Relaxed structures: R-3m Ti8C5(01-15) on I4/mmm MoSi2(101)

2 cells of Ti8C5(01-15) on 9 of MoSi2(101), with [1-321] along [1-2-1]; the film is strained by +0.4% and −2.2% in the plane and +0.5% along its normal. The learned potential PET-MAD placed the film on the substrate, for up to three pairs of terminations. DFT then relaxed up to 6 Å on each side of the interface, with the rest of the substrate held and the rest of the film rigid, and the same atoms of each slab alone.

The interface (50 C, 36 Mo, 72 Si and 80 Ti atoms), relaxed in r2SCAN+rVV10:
238
Lattice="6.3958 8.4462 0 -11.1927 4.2231 0 0 0 38.4" pbc="T T F"
Si -7.994 3.076 7.096
Si -4.796 3.076 7.096
Si -1.599 3.076 7.096
Si 1.599 3.076 7.096
Si -6.395 7.3 7.096
Si -3.197 7.3 7.096
Si 0 7.3 7.096
Si 3.198 7.3 7.096
Si -4.796 11.523 7.096
Mo -1.597 0.642 7.993
Mo -9.592 4.865 7.993
Mo -6.394 4.865 7.993
Mo -3.196 4.865 7.993
Mo 0.002 4.865 7.993
Mo 3.2 4.865 7.993
Mo -4.795 9.088 7.993
Mo -1.597 9.088 7.993
Mo 1.6 9.088 7.993
Si -3.196 2.41 8.899
Si 0.002 2.41 8.899
Si -7.993 6.633 8.899
Si -4.795 6.633 8.899
Si -1.597 6.634 8.899
Si 1.601 6.634 8.899
Si 4.798 6.634 8.899
Si -3.196 10.857 8.899
Si 0.002 10.857 8.899
Si 0 0.005 9.872
Si -7.994 4.228 9.872
Si -4.796 4.228 9.872
Si -1.599 4.228 9.872
Si 1.599 4.228 9.872
Si -6.396 8.451 9.872
Si -3.198 8.451 9.872
Si 0 8.451 9.872
Si 3.198 8.451 9.872
Mo -1.599 1.795 10.893
Mo -9.594 6.018 10.893
Mo -6.396 6.018 10.893
Mo -3.198 6.018 10.893
Mo 0 6.018 10.893
Mo 3.198 6.018 10.893
Mo -4.797 10.241 10.893
Mo -1.599 10.241 10.893
Mo 1.599 10.241 10.893
Si -6.396 3.598 11.864
Si -3.198 3.598 11.864
Si 0 3.598 11.864
Si -7.995 7.821 11.864
Si -4.797 7.821 11.864
Si -1.599 7.821 11.864
Si 1.599 7.821 11.864
Si 4.797 7.821 11.864
Si -3.198 12.044 11.864
Si -3.188 1.209 12.842
Si -4.816 5.418 12.845
Si -1.606 5.41 12.835
Si 1.604 5.408 12.843
Si -6.399 9.646 12.834
Si -3.208 9.643 12.798
Si 0.019 9.66 12.812
Si 0 1.214 12.856
Si -8.008 5.431 12.863
Mo -7.975 3.03 13.805
Mo -4.802 3.016 13.846
Mo -1.603 2.994 13.844
Mo -3.213 7.212 13.775
Mo 0.005 7.212 13.791
Mo -4.807 11.47 13.815
Mo 1.596 2.997 13.906
Mo -6.418 7.203 13.854
Mo 3.214 7.205 13.869
Si -1.532 9.016 14.7
Si 3.226 4.725 14.8
Si -3.235 4.806 14.837
Si -4.838 8.999 14.785
Si 1.644 9.041 14.78
Si -9.647 4.847 14.934
Si -0.034 4.759 14.852
Si 4.774 9.043 14.859
Si -6.458 4.814 14.954
Si -3.124 10.767 15.501
Si -1.653 6.613 15.727
Si 1.459 6.631 15.712
Si -6.404 2.438 15.782
Si -3.231 2.437 15.84
Si -4.785 6.6 15.793
Si -0.039 2.423 15.895
Si -6.137 10.872 15.856
Si -7.971 6.571 15.993
Mo -3.119 8.459 16.509
Mo 0.054 8.422 16.637
Mo -1.68 4.199 16.736
Mo -6.304 8.357 16.798
Mo 3.21 8.422 16.795
Mo -8.185 4.066 16.902
Mo -4.875 4.209 16.881
Mo 1.579 4.184 16.937
Mo -0.134 0.123 16.952
Si 3.186 5.886 17.003
Si -0.229 5.858 17.581
Si -1.507 10.074 17.569
Si 1.6 10.222 17.598
Si -3.214 6.071 17.686
Si -3.801 10.805 17.675
Si -1.758 1.944 17.962
Si -9.798 5.982 18.471
Ti 1.711 7.032 18.699
Ti -6.405 10.264 18.686
Si -6.6 4.361 18.798
Ti -1.201 7.933 18.862
Ti -3.917 8.765 18.912
C -0.355 1.054 19.005
C -5.144 3.026 19.014
C 2.64 5.177 18.962
C -5.847 8.189 19.058
C -0.119 6.203 19.405
C -3.064 6.945 19.4
Ti 0.78 4.354 19.568
Ti -5.046 6.318 19.662
Ti -7.687 7.653 19.695
Ti 4.058 8.589 19.843
Ti -4.375 11.789 19.887
Ti -1.917 5.38 19.959
Ti 1.139 9.6 20.005
Ti -1.708 10.631 19.991
C 2.125 7.84 20.533
C 4.94 6.838 20.56
C -0.725 8.899 20.63
C -3.521 9.869 20.679
Ti 3.053 6.006 21.019
Ti -0.159 1.784 21.064
Ti -3.048 2.832 21.137
Ti -8.486 4.933 21.072
Ti -5.465 9.17 21.094
Ti -5.731 3.835 21.184
Ti 0.2 7.089 21.206
Ti -2.599 8.059 21.244
C -2.027 1.083 21.698
C -10.417 4.267 21.73
C -7.322 8.397 21.694
C -4.867 2.06 21.84
C -7.635 3.152 21.782
C -1.649 6.266 21.833
Ti 5.295 7.764 22.354
Ti 2.518 8.781 22.416
Ti -0.348 9.833 22.424
Ti -3.14 10.932 22.435
Ti 2.057 3.436 22.479
Ti -0.779 4.458 22.501
Ti -3.547 5.501 22.506
Ti -6.367 6.609 22.478
C -8.225 5.848 23.038
C 0.165 2.656 23.061
C -2.645 3.707 23.073
C -5.448 4.766 23.104
Ti -1.754 1.925 23.62
Ti -7.354 4.06 23.647
Ti -10.066 5.09 23.615
Ti -4.484 2.955 23.678
Ti -6.959 9.232 23.729
Ti 1.463 6.097 23.809
Ti -1.357 7.104 23.777
Ti -4.146 8.216 23.807
C 2.379 4.309 24.373
C -0.418 5.364 24.375
C -3.217 6.421 24.373
C -6.014 7.475 24.375
C 2.78 9.587 24.375
C -2.817 11.699 24.375
Ti 0.519 3.602 25
Ti -2.291 4.631 24.954
Ti -5.077 5.714 25
Ti -7.887 6.743 24.954
Ti 3.652 7.777 25.091
Ti 0.926 8.809 25.089
Ti -1.944 9.888 25.091
Ti -4.67 10.921 25.089
C 1.803 7.007 25.675
C -0.996 8.063 25.674
C -3.794 9.118 25.675
C -6.593 10.174 25.674
Ti 2.682 5.202 26.24
Ti -0.053 6.236 26.239
Ti -2.915 7.314 26.24
Ti -5.649 8.348 26.239
Ti -0.501 0.933 26.407
Ti -3.31 1.954 26.352
Ti -6.097 3.045 26.407
Ti -8.906 4.065 26.352
C 0.822 4.416 26.957
C -4.774 6.527 26.957
C 4.024 8.646 26.976
C 1.22 9.705 26.975
C -1.572 10.757 26.976
C -4.376 11.816 26.975
Ti 2.146 7.917 27.547
Ti -3.45 10.029 27.547
Ti 4.946 6.867 27.572
Ti -0.65 8.978 27.572
Ti 1.688 2.611 27.691
Ti -1.029 3.636 27.689
Ti -3.908 4.723 27.691
Ti -6.625 5.748 27.689
C -0.161 1.827 28.32
C -2.954 2.897 28.317
C -5.758 3.939 28.32
C -8.55 5.008 28.317
Ti -2.02 1.032 28.846
Ti -4.89 2.114 28.845
Ti -7.617 3.143 28.846
Ti -10.487 4.226 28.845
Ti 1.142 5.268 28.866
Ti -4.454 7.38 28.866
Ti -1.648 6.348 28.954
Ti -7.245 8.459 28.954
C 2.078 3.512 29.571
C -0.723 4.569 29.569
C -3.518 5.624 29.571
C -6.319 6.681 29.569
C 5.274 7.727 29.656
C -0.323 9.839 29.656
Ti -2.591 3.851 30.094
Ti -8.187 5.963 30.094
Ti 3.415 6.9 30.138
Ti 0.521 7.991 30.142
Ti -2.182 9.012 30.138
Ti -5.075 10.103 30.142
Ti 0.216 2.82 30.166
Ti -5.381 4.931 30.166
C 1.523 6.271 30.892
C -1.287 7.295 30.904
C -4.073 8.382 30.892
C -6.883 9.407 30.904
Ti 2.427 4.503 31.358
Ti -0.326 5.541 31.358
Ti -3.169 6.615 31.358
Ti -5.923 7.652 31.358

The strained slab of R-3m Ti8C5(01-15) alone (50 C and 80 Ti atoms), relaxed in r2SCAN+rVV10:
130
Lattice="6.3958 8.4462 0 -11.1927 4.2231 0 0 0 25.92" pbc="T T F"
Ti 1.71 6.9 6.645
Ti -1.072 7.92 6.605
Ti -3.893 8.99 6.646
Ti -6.693 10.046 6.613
C 2.628 5.094 7.074
C -0.143 6.143 7.097
C -2.952 7.245 7.099
C -5.758 8.281 7.093
C -0.573 0.876 7.28
Ti 0.797 4.438 7.719
Ti -4.754 6.507 7.78
Ti 4.02 8.6 7.821
Ti 1.156 9.536 7.845
Ti -4.49 11.815 7.812
Ti -2.057 5.527 7.89
Ti -7.58 7.648 7.863
Ti -1.718 10.647 7.85
C -3.949 4.671 8.319
C 4.872 6.799 8.419
C 2.051 7.828 8.438
C -0.72 8.917 8.4
C -3.52 9.935 8.428
Ti -0.248 1.755 9.046
Ti 3.016 6.022 9.048
Ti -3.059 2.915 9.124
Ti -8.628 4.969 9.145
Ti 0.15 7.072 9.062
Ti -2.581 8.133 9.069
Ti -5.44 9.216 9.054
Ti -5.754 3.974 9.172
C -7.697 3.179 9.634
C -2.1 1.035 9.704
C -4.912 2.115 9.658
C -10.509 4.215 9.705
C -1.698 6.322 9.744
C -7.299 8.433 9.732
Ti 5.211 7.687 10.305
Ti 2.434 8.796 10.343
Ti -0.378 9.854 10.253
Ti -3.177 10.907 10.343
Ti 2.012 3.427 10.431
Ti -0.827 4.489 10.446
Ti -3.577 5.513 10.411
Ti -6.442 6.617 10.45
C 0.104 2.671 11.042
C -2.689 3.727 11.038
C -8.291 5.84 11.028
C -5.494 4.779 11.051
Ti -1.809 1.923 11.58
Ti -4.544 2.949 11.614
Ti -7.412 4.033 11.591
Ti -10.142 5.073 11.591
Ti 1.412 6.116 11.745
Ti -1.41 7.128 11.7
Ti -4.185 8.223 11.74
Ti -7.004 9.241 11.693
C 2.328 4.323 12.316
C -0.469 5.377 12.318
C -3.268 6.434 12.316
C -6.065 7.489 12.318
C 2.729 9.601 12.318
C -2.868 11.712 12.318
Ti 0.468 3.616 12.944
Ti -2.342 4.645 12.897
Ti -5.128 5.727 12.944
Ti -7.938 6.757 12.897
Ti 3.601 7.79 13.035
Ti 0.875 8.822 13.032
Ti -1.995 9.902 13.035
Ti -4.721 10.934 13.032
C 1.752 7.02 13.618
C -1.047 8.076 13.618
C -3.845 9.132 13.618
C -6.644 10.188 13.618
Ti 2.631 5.216 14.184
Ti -0.104 6.25 14.182
Ti -2.966 7.327 14.184
Ti -5.7 8.361 14.182
Ti -3.361 1.968 14.295
Ti -8.957 4.079 14.295
Ti -0.552 0.947 14.351
Ti -6.148 3.058 14.351
C 0.771 4.429 14.9
C -4.825 6.541 14.9
C 3.973 8.659 14.92
C 1.169 9.718 14.918
C -1.623 10.771 14.92
C -4.427 11.83 14.918
Ti 4.895 6.88 15.515
Ti 2.095 7.931 15.491
Ti -0.701 8.992 15.515
Ti -3.501 10.042 15.491
Ti 1.637 2.625 15.634
Ti -1.08 3.65 15.633
Ti -3.959 4.736 15.634
Ti -6.676 5.761 15.633
C -0.212 1.841 16.264
C -3.005 2.91 16.261
C -5.809 3.952 16.264
C -8.601 5.022 16.261
Ti -2.071 1.045 16.79
Ti -4.941 2.128 16.789
Ti -7.668 3.157 16.79
Ti -10.538 4.239 16.789
Ti 1.091 5.282 16.809
Ti -4.505 7.393 16.809
Ti -1.699 6.361 16.897
Ti -7.296 8.473 16.897
C 2.027 3.526 17.515
C -0.774 4.583 17.513
C -3.569 5.637 17.515
C -6.37 6.694 17.513
C 5.223 7.741 17.599
C -0.374 9.853 17.599
Ti -2.642 3.865 18.038
Ti -8.238 5.976 18.038
Ti 0.165 2.833 18.11
Ti -5.432 4.945 18.11
Ti 3.364 6.914 18.081
Ti 0.47 8.005 18.085
Ti -2.233 9.026 18.081
Ti -5.126 10.117 18.085
C 1.472 6.284 18.835
C -1.338 7.309 18.848
C -4.124 8.396 18.835
C -6.934 9.42 18.848
Ti 2.376 4.517 19.302
Ti -0.377 5.554 19.301
Ti -3.22 6.629 19.302
Ti -5.974 7.666 19.301

The interface (50 C, 36 Mo, 72 Si and 80 Ti atoms), relaxed in r2SCAN+rVV10:
238
Lattice="6.3958 8.4462 0 -11.1927 4.2231 0 0 0 38.4" pbc="T T F"
Si -7.994 3.076 7.049
Si -4.796 3.076 7.049
Si -1.599 3.076 7.049
Si 1.599 3.076 7.049
Si -6.395 7.3 7.049
Si -3.197 7.3 7.049
Si 0 7.3 7.049
Si 3.198 7.3 7.049
Si -4.796 11.523 7.049
Mo -1.597 0.642 7.945
Mo -9.592 4.865 7.945
Mo -6.394 4.865 7.945
Mo -3.196 4.865 7.945
Mo 0.002 4.865 7.945
Mo 3.2 4.865 7.945
Mo -4.795 9.088 7.945
Mo -1.597 9.088 7.945
Mo 1.6 9.088 7.945
Si -3.196 2.41 8.851
Si 0.002 2.41 8.851
Si -7.993 6.633 8.851
Si -4.795 6.633 8.851
Si -1.597 6.634 8.851
Si 1.601 6.634 8.851
Si 4.798 6.634 8.851
Si -3.196 10.857 8.851
Si 0.002 10.857 8.851
Si 0 0.005 9.824
Si -7.994 4.228 9.824
Si -4.796 4.228 9.824
Si -1.599 4.228 9.824
Si 1.599 4.228 9.824
Si -6.396 8.451 9.824
Si -3.198 8.451 9.824
Si 0 8.451 9.824
Si 3.198 8.451 9.824
Mo -1.599 1.795 10.846
Mo -9.594 6.018 10.846
Mo -6.396 6.018 10.846
Mo -3.198 6.018 10.846
Mo 0 6.018 10.846
Mo 3.198 6.018 10.846
Mo -4.797 10.241 10.846
Mo -1.599 10.241 10.846
Mo 1.599 10.241 10.846
Si -6.396 3.598 11.816
Si -3.198 3.598 11.816
Si 0 3.598 11.816
Si -7.995 7.821 11.816
Si -4.797 7.821 11.816
Si -1.599 7.821 11.816
Si 1.599 7.821 11.816
Si 4.797 7.821 11.816
Si -3.198 12.044 11.816
Si 0.012 1.204 12.817
Si -8.008 5.419 12.819
Si -4.807 5.411 12.789
Si -1.596 5.401 12.792
Si 1.593 5.41 12.791
Si -6.392 9.649 12.776
Si 0.005 9.649 12.79
Si 3.2 9.646 12.799
Si -3.177 9.652 12.784
Mo -3.196 7.215 13.743
Mo -4.808 2.991 13.782
Mo -1.594 2.979 13.785
Mo 1.596 2.989 13.82
Mo -6.406 7.218 13.779
Mo -0.008 7.201 13.764
Mo 3.191 7.217 13.751
Mo -4.764 11.459 13.755
Mo -1.588 11.454 13.813
Si 3.191 4.771 14.733
Si -4.749 9.03 14.706
Si -1.55 9.027 14.745
Si -1.596 0.606 14.803
Si -0.028 4.726 14.808
Si -6.426 4.787 14.828
Si -3.225 4.764 14.753
Si 1.594 9.022 14.766
Si -9.604 4.805 14.912
Si 4.931 6.677 15.606
Si -4.772 6.596 15.659
Si -1.65 6.596 15.701
Si 1.512 6.592 15.681
Si -3.235 2.329 15.799
Si 0.022 10.842 15.826
Si -3.15 10.867 15.796
Si -8.098 6.59 15.873
Si 0.021 2.359 15.953
Mo -6.322 8.36 16.599
Mo -3.148 8.437 16.599
Mo -1.718 4.088 16.672
Mo -4.773 4.18 16.709
Mo 0.037 8.337 16.68
Mo 3.173 8.391 16.655
Mo 1.658 4.235 16.808
Mo 6.33 8.369 16.77
Mo -7.996 4.179 16.867
Si 3.31 6.042 17.066
Si -0.264 5.666 17.476
Si -6.322 5.931 17.493
Si -4.83 10.24 17.537
Si -3.345 5.989 17.587
Si -1.415 10.071 17.671
Si 1.686 10.13 17.756
Si -1.7 1.671 18.014
Si -9.857 4.622 18.816
Ti 1.488 6.474 18.767
C -6.204 7.35 18.792
Ti -1.47 7.46 18.801
Ti -4.33 8.267 18.889
Ti -7.042 9.276 18.995
C 2.194 4.453 19.172
Ti -8.23 6.748 19.247
Ti 0.34 3.721 19.423
C -0.474 5.68 19.389
C -3.305 6.554 19.439
Ti -2.401 4.718 19.647
Ti -5.156 5.709 19.796
Ti 3.629 8.038 19.934
Ti 0.694 9.061 19.89
Ti -4.841 11.075 20.003
Ti -2.132 10.148 20.069
C 1.254 1.885 20.225
C -4.236 4.086 20.494
C 4.471 6.224 20.624
C 1.746 7.355 20.553
C -1.139 8.369 20.601
C -3.927 9.317 20.655
Ti 2.585 5.478 21.14
Ti -0.552 1.233 21.168
Ti -3.388 2.323 21.198
Ti -0.118 6.618 21.228
Ti -2.955 7.583 21.237
Ti -6.119 3.359 21.256
Ti -9.024 4.396 21.263
Ti -5.788 8.657 21.346
C 3.943 8.943 21.775
C 1.149 10.025 21.774
C -1.665 11.072 21.839
C -4.476 12.11 21.859
Ti 1.641 2.849 22.424
Ti 4.869 7.131 22.445
Ti 2.027 8.231 22.41
Ti -0.702 9.255 22.442
Ti -1.138 3.951 22.518
Ti -3.954 4.949 22.504
Ti -6.754 6.036 22.535
Ti -3.596 10.308 22.485
C -0.221 2.161 23.057
C -3.017 3.201 23.096
C -5.819 4.247 23.117
C -8.637 5.33 23.095
C 0.181 7.447 23.154
C -5.449 9.547 23.183
Ti -2.084 1.453 23.716
Ti -4.888 2.465 23.676
Ti -7.695 3.567 23.748
Ti -10.512 4.614 23.684
Ti 1.048 5.609 23.847
Ti -1.691 6.64 23.853
Ti -4.557 7.707 23.868
Ti -7.311 8.751 23.861
C 1.982 3.777 24.423
C -0.815 4.833 24.424
C -3.614 5.889 24.423
C -6.411 6.944 24.424
Ti 0.062 3.029 25.009
Ti -2.662 4.065 25.009
Ti -5.534 5.141 25.009
Ti -8.258 6.176 25.009
Ti 3.279 7.209 25.145
Ti 0.469 8.236 25.098
Ti -2.317 9.32 25.145
Ti -5.127 10.348 25.098
C -1.792 2.252 25.724
C -7.388 4.364 25.724
C 1.406 6.475 25.724
C -1.393 7.532 25.723
C -4.19 8.587 25.724
C -6.989 9.644 25.723
Ti 2.343 4.725 26.336
Ti -0.471 5.742 26.291
Ti -3.254 6.837 26.336
Ti -6.067 7.854 26.291
Ti -0.916 0.436 26.441
Ti -3.659 1.472 26.44
Ti -6.513 2.547 26.441
Ti -9.255 3.584 26.44
C 3.625 8.121 27.023
C 0.826 9.174 27.013
C -1.971 10.232 27.023
C -4.77 11.286 27.013
Ti 4.514 6.316 27.603
Ti 1.763 7.355 27.603
Ti -1.082 8.428 27.603
Ti -3.833 9.466 27.603
Ti 1.315 2.025 27.72
Ti -1.496 3.035 27.703
Ti -4.281 4.137 27.72
Ti -7.093 5.147 27.703
C -0.564 1.28 28.334
C -3.36 2.338 28.33
C -6.16 3.392 28.334
C -8.956 4.45 28.33
C 2.636 5.503 28.287
C -2.96 7.615 28.287
Ti 3.952 8.987 28.883
Ti -1.644 11.098 28.883
Ti 0.773 4.722 28.951
Ti -2.083 5.798 28.95
Ti -4.823 6.833 28.951
Ti -7.68 7.91 28.95
Ti 1.175 10.092 28.996
Ti -4.421 12.204 28.996
C 1.663 2.936 29.606
C -1.134 3.991 29.619
C -3.933 5.048 29.606
C -6.73 6.103 29.619
Ti 2.93 6.284 30.123
Ti -2.667 8.396 30.123
Ti -0.163 2.138 30.207
Ti -3.092 3.244 30.204
Ti -5.759 4.249 30.207
Ti -8.689 5.356 30.204
Ti 0.163 7.429 30.289
Ti -5.434 9.54 30.289
C -4.891 2.499 30.789
C -10.487 4.611 30.789
C 1.112 5.715 30.956
C -1.679 6.766 30.957
C -4.484 7.827 30.956
C -7.275 8.878 30.957
Ti 2.041 3.93 31.414
Ti -0.769 4.954 31.357
Ti -3.556 6.041 31.414
Ti -6.365 7.066 31.357

The strained slab of R-3m Ti8C5(01-15) alone (50 C and 80 Ti atoms), relaxed in r2SCAN+rVV10:
130
Lattice="6.3958 8.4462 0 -11.1927 4.2231 0 0 0 25.92" pbc="T T F"
Ti 1.328 6.326 6.608
Ti -1.416 7.362 6.608
Ti -4.268 8.438 6.608
Ti -7.013 9.473 6.608
C 2.298 4.581 7.053
C -0.506 5.622 7.11
C -3.299 6.693 7.053
C -6.102 7.734 7.11
Ti 0.492 3.87 7.837
Ti -2.415 4.965 7.837
Ti -5.105 5.982 7.837
Ti -8.011 7.076 7.837
Ti 0.789 9.042 7.812
Ti -4.807 11.153 7.812
Ti 3.592 8.007 7.868
Ti -2.004 10.118 7.868
C 1.332 2.031 8.336
C -4.264 4.142 8.336
C 4.519 6.248 8.386
C 1.736 7.298 8.388
C -1.077 8.36 8.386
C -3.86 9.409 8.388
Ti 2.643 5.494 8.994
Ti -2.953 7.605 8.994
Ti -0.504 1.297 9.132
Ti -3.375 2.379 9.133
Ti -6.101 3.408 9.132
Ti -8.971 4.491 9.133
Ti -0.138 6.59 9.085
Ti -5.735 8.702 9.085
C 3.952 8.948 9.648
C -1.645 11.059 9.647
C 1.162 10.027 9.656
C -4.435 12.139 9.656
Ti 4.906 7.133 10.285
Ti 2.032 8.216 10.286
Ti -0.69 9.245 10.285
Ti -3.564 10.327 10.286
Ti 1.649 2.871 10.404
Ti -1.146 3.934 10.436
Ti -3.948 4.982 10.404
Ti -6.743 6.046 10.436
C -0.218 2.146 11.01
C -3.026 3.206 11.01
C -5.814 4.257 11.01
C -8.622 5.318 11.01
C 0.181 7.441 11.017
C -5.415 9.552 11.017
Ti -2.087 1.446 11.621
Ti -4.897 2.468 11.562
Ti -7.683 3.558 11.621
Ti -10.494 4.579 11.562
Ti 1.058 5.626 11.732
Ti -1.68 6.662 11.731
Ti -4.538 7.738 11.732
Ti -7.276 8.773 11.731
C 1.998 3.795 12.304
C -0.799 4.85 12.304
C -3.598 5.907 12.304
C -6.395 6.962 12.304
Ti 0.078 3.047 12.89
Ti -2.646 4.082 12.89
Ti -5.519 5.159 12.89
Ti -8.242 6.194 12.89
Ti 3.295 7.226 13.026
Ti 0.485 8.254 12.979
Ti -2.302 9.338 13.026
Ti -5.111 10.366 12.979
C -1.776 2.27 13.605
C -7.372 4.382 13.605
C 1.422 6.493 13.605
C -1.377 7.55 13.604
C -4.174 8.604 13.605
C -6.973 9.661 13.604
Ti 2.359 4.743 14.217
Ti -0.455 5.76 14.172
Ti -3.238 6.854 14.217
Ti -6.051 7.871 14.172
Ti -0.901 0.453 14.322
Ti -3.643 1.49 14.32
Ti -6.497 2.565 14.322
Ti -9.239 3.601 14.32
C 3.641 8.139 14.904
C 0.842 9.192 14.894
C -1.955 10.25 14.904
C -4.754 11.303 14.894
Ti 4.53 6.334 15.484
Ti 1.779 7.372 15.484
Ti -1.066 8.445 15.484
Ti -3.817 9.484 15.484
Ti 1.331 2.043 15.601
Ti -1.481 3.053 15.584
Ti -4.265 4.154 15.601
Ti -7.077 5.164 15.584
C -0.548 1.298 16.215
C -3.344 2.356 16.211
C -6.145 3.409 16.215
C -8.941 4.467 16.211
C 2.652 5.521 16.168
C -2.944 7.633 16.168
Ti 0.789 4.739 16.832
Ti -2.067 5.816 16.831
Ti -4.807 6.851 16.832
Ti -7.664 7.928 16.831
Ti 3.968 9.005 16.764
Ti -1.628 11.116 16.764
Ti 1.191 10.11 16.877
Ti -4.405 12.222 16.877
C 1.679 2.954 17.487
C -1.118 4.009 17.5
C -3.918 5.066 17.487
C -6.714 6.12 17.5
Ti 2.946 6.302 18.004
Ti -2.651 8.414 18.004
Ti -0.147 2.155 18.088
Ti -3.077 3.262 18.085
Ti -5.743 4.267 18.088
Ti -8.673 5.373 18.085
Ti 0.178 7.446 18.17
Ti -5.418 9.558 18.17
C -4.875 2.517 18.67
C -10.471 4.628 18.67
C 1.128 5.733 18.837
C -1.663 6.784 18.837
C -4.468 7.844 18.837
C -7.259 8.896 18.837
Ti -0.753 4.972 19.238
Ti -6.349 7.083 19.238
Ti 2.056 3.947 19.295
Ti -3.54 6.059 19.295
